Relaxed structures from a DFT study of H at the coincidence interface of Mo(110) with Al-terminated α-Al2O3(0001)

They can include metastable forms and reference structures, such as a clean host or a free molecule. Learned potentials proposed many of the starting structures, and made any amorphous part.

A slab (Al32HMo69O48), relaxed in r2SCAN with the first 27 atoms held:
150
Lattice="6.3667 5.1451 0 -5.4572 7.7176 0 0 0 35.6" pbc="T T F"
O 1.099 3.025 13.116
O 5.239 6.445 13.091
O 0.149 11.355 13.106
O -1.373 4.248 13.217
O 3.167 4.872 13.168
O 0.704 5.77 13.162
O -1.648 6.896 13.197
O 2.981 7.551 13.239
O -4.165 8.044 13.21
O 0.429 8.667 13.195
O -2.083 9.647 13.171
O 2.474 10.257 13.258
Al -0.515 2.808 13.738
Al 4.003 3.462 13.732
Al 1.34 7.282 13.739
Al -3.272 6.664 13.76
Mo 2.335 2.534 16.026
Mo -1.256 5.036 15.988
Mo 1.412 5.126 16.042
Mo -4.881 7.73 16.048
Mo 3.264 7.663 15.986
Mo 2.358 10.253 16.019
Mo 4.191 5.142 16.103
Mo -2.11 7.685 16.119
Mo 0.545 7.733 16.233
Mo -0.348 10.283 16.15
Mo -0.367 2.527 16.312
Al 1.685 4.624 6.51
Al 6.235 5.263 6.5
Al -1.048 8.481 6.503
Al 3.499 9.127 6.514
O 2.569 3.195 6.646
O 0.497 1.675 6.664
O 0.028 4.401 6.686
O 4.578 5.042 6.675
O -2.232 5.535 6.676
O 2.314 6.181 6.669
O -0.164 7.057 6.665
O 4.385 7.702 6.652
O -2.702 8.254 6.683
O 1.844 8.899 6.694
O -0.41 10.033 6.669
O 1.659 11.553 6.659
Al 4.071 3.538 7.548
Al -0.478 2.894 7.553
Al -3.207 6.753 7.563
Al 1.34 7.395 7.566
Al 1.954 1.799 7.814
Al -0.776 5.657 7.825
Al 3.773 6.303 7.813
Al 1.044 10.157 7.826
O 0.932 3.061 8.835
O -1.36 4.055 8.811
O 3.187 4.698 8.788
O 0.764 5.972 8.831
O 5.309 6.617 8.82
O -4.088 7.906 8.801
O 0.462 8.551 8.822
O -1.965 9.823 8.826
O 2.582 10.464 8.842
O 0.022 11.415 8.839
O -1.801 6.913 8.855
O 2.75 7.563 8.853
Al 1.613 4.588 9.694
Al 6.154 5.235 9.693
Al -1.127 8.442 9.715
Al 3.43 9.085 9.72
Al -0.458 2.836 10.157
Al 4.092 3.468 10.153
Al -3.196 6.686 10.169
Al 1.35 7.338 10.168
O 0.399 1.43 10.992
O 2.493 3.373 11.015
O 0.218 4.382 11.002
O 4.761 5.015 10.982
O 2.218 5.961 11.027
O -0.249 7.217 11.05
O 4.309 7.889 11.043
O -2.524 8.224 11.027
O -0.529 9.782 11.023
O 1.581 11.708 11.044
O -2.349 5.306 11.06
O 2.038 8.868 11.052
Al 1.915 1.78 11.989
Al -0.788 5.644 12.014
Al 3.77 6.29 11.987
Al 1.005 10.122 12.015
Al 1.652 4.527 12.254
Al 6.171 5.154 12.259
Al -1.101 8.386 12.297
Al 3.473 9.05 12.308
Mo 1.484 1.243 18.242
Mo -2.205 3.846 18.227
Mo 3.259 3.833 18.207
Mo -3.076 6.404 18.2
Mo 2.371 6.411 18.224
Mo 0.568 11.549 18.22
Mo 0.562 3.856 18.263
Mo -0.366 6.393 18.252
Mo 5.071 6.383 18.286
Mo -1.285 9.001 18.265
Mo 1.489 8.98 18.256
Mo 2.365 2.547 20.485
Mo -0.359 2.551 20.478
Mo -1.277 5.119 20.467
Mo 1.46 5.121 20.48
Mo 4.188 5.118 20.474
Mo -4.901 7.69 20.483
Mo -2.18 7.688 20.485
Mo 0.551 7.694 20.48
Mo 3.28 7.698 20.481
Mo -0.364 10.27 20.465
Mo 2.367 10.268 20.482
Mo 1.447 1.262 22.698
Mo -2.174 3.836 22.713
Mo 0.542 3.841 22.707
Mo 3.29 3.839 22.707
Mo -3.077 6.407 22.699
Mo -0.357 6.412 22.711
Mo 2.364 6.404 22.7
Mo 5.084 6.406 22.71
Mo -1.28 8.982 22.714
Mo 1.46 8.98 22.706
Mo 0.556 11.55 22.71
Mo -0.364 2.555 24.939
Mo 2.354 2.563 24.933
Mo 1.487 5.142 24.922
Mo 4.187 5.12 24.904
Mo -4.918 7.679 24.91
Mo -2.183 7.717 24.925
Mo 0.532 7.671 24.92
Mo 2.374 10.272 24.931
Mo -1.274 5.127 24.954
Mo 3.276 7.686 24.964
Mo -0.365 10.258 24.95
Mo 3.24 3.829 27.131
Mo -0.354 6.438 27.059
Mo 2.384 6.405 27.086
Mo 5.132 6.433 27.145
Mo -1.268 8.987 27.121
Mo 1.447 8.97 27.114
Mo 0.56 11.556 27.145
Mo 1.462 1.236 27.156
Mo 0.517 3.886 27.159
Mo -3.1 6.396 27.173
Mo -2.206 3.846 27.25
H -2.395 5.298 28.649
Mo 2.184 2.491 29.049
Mo 2.077 10.324 28.955
Mo -0.217 2.628 29.067
